Relaxed structures: W(110) on BaF2(111) (fluorite structure)

The metal film is strained to fit the substrate, and the learned potential PET-MAD placed it. DFT then relaxed the substrate's upper half and the film's two nearest planes, with the rest of the film rigid.

The substrate's slab alone (9 Ba and 18 F atoms), relaxed in r2SCAN+rVV10:
27
Lattice="4.3568 0 0 -2.1784 11.3194 0 0 0 29.2043" pbc="T T F"
F 0.006 2.515 5.5
F 2.184 6.288 5.5
F 0.006 10.062 5.5
Ba 2.18 1.257 6.322
Ba 0.002 5.03 6.322
Ba 2.18 8.803 6.322
F 0.006 0 7.232
F 2.184 3.773 7.232
F 0.006 7.547 7.232
F 2.18 1.259 8.972
F 0.002 5.032 8.972
F 2.18 8.805 8.972
Ba 0 0 9.886
Ba 2.178 3.773 9.886
Ba 0 7.546 9.886
F 0.004 2.516 10.798
F 2.182 6.29 10.798
F 0.004 10.063 10.798
F 2.184 3.771 12.54
F 0.006 7.544 12.54
F -2.173 11.317 12.54
Ba 0.003 2.513 13.449
Ba 2.181 6.286 13.449
Ba 0.003 10.059 13.449
F 2.184 1.255 14.268
F 0.005 5.028 14.268
F 2.184 8.802 14.268

The strained film alone (28 W atoms), relaxed in r2SCAN+rVV10:
28
Lattice="4.3568 0 0 -2.1784 11.3194 0 0 0 29.2043" pbc="T T F"
W 0.028 1.396 16.602
W 2.207 3.013 16.602
W 0.028 4.63 16.602
W 2.207 6.247 16.602
W 0.028 7.864 16.602
W 2.207 9.481 16.602
W 0.028 11.098 16.602
W 2.209 1.4 18.768
W 0.03 3.017 18.768
W 2.209 4.634 18.768
W 0.03 6.251 18.768
W 2.209 7.868 18.768
W 0.03 9.485 18.768
W 2.209 11.102 18.768
W 0.03 1.4 21.005
W 2.208 3.017 21.005
W 0.03 4.634 21.005
W 2.208 6.251 21.005
W 0.03 7.868 21.005
W 2.208 9.485 21.005
W 0.03 11.102 21.005
W 2.208 1.4 23.24
W 0.03 3.017 23.24
W 2.208 4.634 23.24
W 0.03 6.251 23.24
W 2.208 7.868 23.24
W 0.03 9.485 23.24
W 2.208 11.102 23.24
